Relaxed structures: P-3m1 NiTe2(0001) on Im-3m W(110)

6 cells of NiTe2(0001) on 11 of W(110), with [1-210] along [1-12]; the film is strained by +3.7% and −2.8% in the plane and −0.2% along its normal. The learned potential PET-MAD placed the film on the substrate, for up to three pairs of terminations. DFT then relaxed up to 6 Å on each side of the interface, with the rest of the substrate held and the rest of the film rigid, and the same atoms of each slab alone.

The interface (18 Ni, 36 Te and 66 W atoms), relaxed in r2SCAN+rVV10:
120
Lattice="0 7.7376 0 -10.0307 -2.5792 0 0 0 40.32" pbc="T T F"
W -9.118 -1.287 6.766
W -6.382 -1.287 6.766
W -7.294 1.292 6.766
W -4.559 1.292 6.766
W -1.823 1.292 6.766
W -8.206 3.872 6.766
W -5.47 3.872 6.766
W -2.735 3.871 6.766
W 0.001 3.871 6.766
W -3.647 6.451 6.766
W -0.911 6.451 6.766
W -10.03 -2.578 8.917
W -8.206 0.001 8.917
W -5.47 0.001 8.917
W -2.734 0.001 8.917
W -9.118 2.58 8.917
W -6.382 2.58 8.917
W -3.646 2.58 8.917
W -0.911 2.58 8.917
W -7.294 5.16 8.917
W -4.558 5.16 8.917
W -1.823 5.16 8.917
W -9.119 -1.29 11.145
W -6.383 -1.29 11.145
W -7.295 1.29 11.145
W -4.559 1.29 11.145
W -1.824 1.29 11.145
W -8.207 3.869 11.145
W -5.471 3.869 11.145
W -2.736 3.869 11.145
W 0 3.869 11.145
W -3.647 6.448 11.145
W -0.912 6.448 11.145
W -8.207 -0.003 13.374
W -5.469 -0.002 13.37
W -2.736 0.002 13.375
W -0.004 0.004 13.372
W -9.123 2.581 13.373
W -6.382 2.58 13.368
W -3.649 2.581 13.381
W -0.912 2.576 13.385
W -7.296 5.162 13.382
W -4.554 5.16 13.378
W -1.82 5.157 13.375
W -9.117 -1.284 15.644
W -6.378 -1.3 15.617
W -10.025 1.292 15.605
W -7.301 1.263 15.591
W -4.551 1.29 15.598
W -1.831 1.297 15.623
W -8.205 3.887 15.588
W -5.472 3.874 15.613
W -2.732 3.864 15.628
W -3.642 6.457 15.614
W -0.918 6.452 15.601
W -6.417 2.54 17.721
W -9.1 2.601 17.745
W -8.193 -0.013 17.839
W -5.485 0 17.799
W -2.748 0.009 17.839
W -3.695 2.606 17.831
W -4.52 5.193 17.817
W -1.792 5.17 17.808
W -0.007 7.733 17.799
W -0.919 2.583 17.852
W -7.279 5.141 17.863
Te -9.56 1.306 20.047
Te -5.628 3.769 19.976
Te -2.394 1.862 20.115
Te -8.851 5.309 20.221
Te -2.688 5.969 20.261
Te -5.96 -0.027 20.451
Ni -8.203 -0.322 21.645
Ni -1.573 3.959 21.692
Ni -4.852 5.761 21.712
Ni -1.627 0.098 21.807
Ni -4.984 1.858 21.878
Ni -8.276 3.672 22.032
Te -0.387 2.032 22.943
Te -7.258 1.698 23.014
Te -3.748 3.798 22.971
Te -0.512 5.945 22.952
Te -3.817 0.008 23.09
Te -6.996 5.566 23.059
Te -6.01 -0.303 25.635
Te -9.353 1.416 25.635
Te -2.666 1.846 25.635
Te -6.01 3.566 25.635
Te -9.353 5.285 25.635
Te -2.666 5.715 25.635
Ni -8.239 -0.475 26.933
Ni -1.552 -0.045 26.933
Ni -4.896 1.674 26.933
Ni -8.239 3.394 26.933
Ni -1.552 3.824 26.933
Ni -4.896 5.543 26.933
Te -3.779 -0.218 28.228
Te -7.123 1.501 28.228
Te -0.436 1.931 28.228
Te -3.779 3.651 28.228
Te -7.123 5.37 28.228
Te -0.436 5.8 28.228
Te -6.01 -0.485 30.945
Te -9.354 1.235 30.945
Te -2.667 1.665 30.945
Te -6.01 3.384 30.945
Te -9.354 5.104 30.945
Te -2.667 5.534 30.945
Ni -8.237 -0.674 32.218
Ni -1.55 -0.244 32.218
Ni -4.894 1.476 32.218
Ni -8.237 3.195 32.218
Ni -1.55 3.625 32.218
Ni -4.894 5.344 32.218
Te -3.781 -0.432 33.535
Te -7.125 1.288 33.535
Te -0.438 1.717 33.535
Te -3.781 3.437 33.535
Te -7.125 5.156 33.535
Te -0.438 5.586 33.535

The strained slab of P-3m1 NiTe2(0001) alone (18 Ni and 36 Te atoms), relaxed in r2SCAN+rVV10:
54
Lattice="0 7.7376 0 -10.0307 -2.5792 0 0 0 26.88" pbc="T T F"
Te -9.378 -2.255 6.889
Te -6.035 -0.105 6.889
Te -9.378 1.614 6.889
Te -2.691 2.044 6.889
Te -6.034 3.763 6.889
Te -2.691 5.913 6.889
Ni -8.257 -0.289 8.199
Ni -1.57 0.141 8.2
Ni -4.913 1.86 8.199
Ni -8.257 3.58 8.199
Ni -1.57 4.01 8.2
Ni -4.913 5.729 8.199
Te -3.801 -0.038 9.486
Te -7.144 1.681 9.486
Te -0.457 2.111 9.486
Te -3.801 3.831 9.486
Te -7.144 5.55 9.486
Te -0.457 5.98 9.486
Te -5.998 -0.297 12.146
Te -9.341 1.423 12.146
Te -2.654 1.853 12.146
Te -5.998 3.572 12.146
Te -9.341 5.292 12.146
Te -2.654 5.722 12.146
Ni -8.227 -0.468 13.444
Ni -1.54 -0.038 13.444
Ni -4.883 1.681 13.444
Ni -8.227 3.401 13.444
Ni -1.54 3.83 13.444
Ni -4.883 5.55 13.444
Te -3.767 -0.211 14.74
Te -7.111 1.508 14.74
Te -0.423 1.938 14.74
Te -3.767 3.657 14.74
Te -7.111 5.377 14.74
Te -0.423 5.807 14.74
Te -5.998 -0.478 17.457
Te -9.341 1.242 17.457
Te -2.654 1.672 17.457
Te -5.998 3.391 17.457
Te -9.341 5.111 17.457
Te -2.654 5.54 17.457
Ni -8.225 -0.667 18.73
Ni -1.538 -0.237 18.73
Ni -4.881 1.482 18.73
Ni -8.225 3.202 18.73
Ni -1.538 3.632 18.73
Ni -4.881 5.351 18.73
Te -3.769 -0.425 20.047
Te -7.112 1.294 20.047
Te -0.425 1.724 20.047
Te -3.769 3.444 20.047
Te -7.112 5.163 20.047
Te -0.425 5.593 20.047
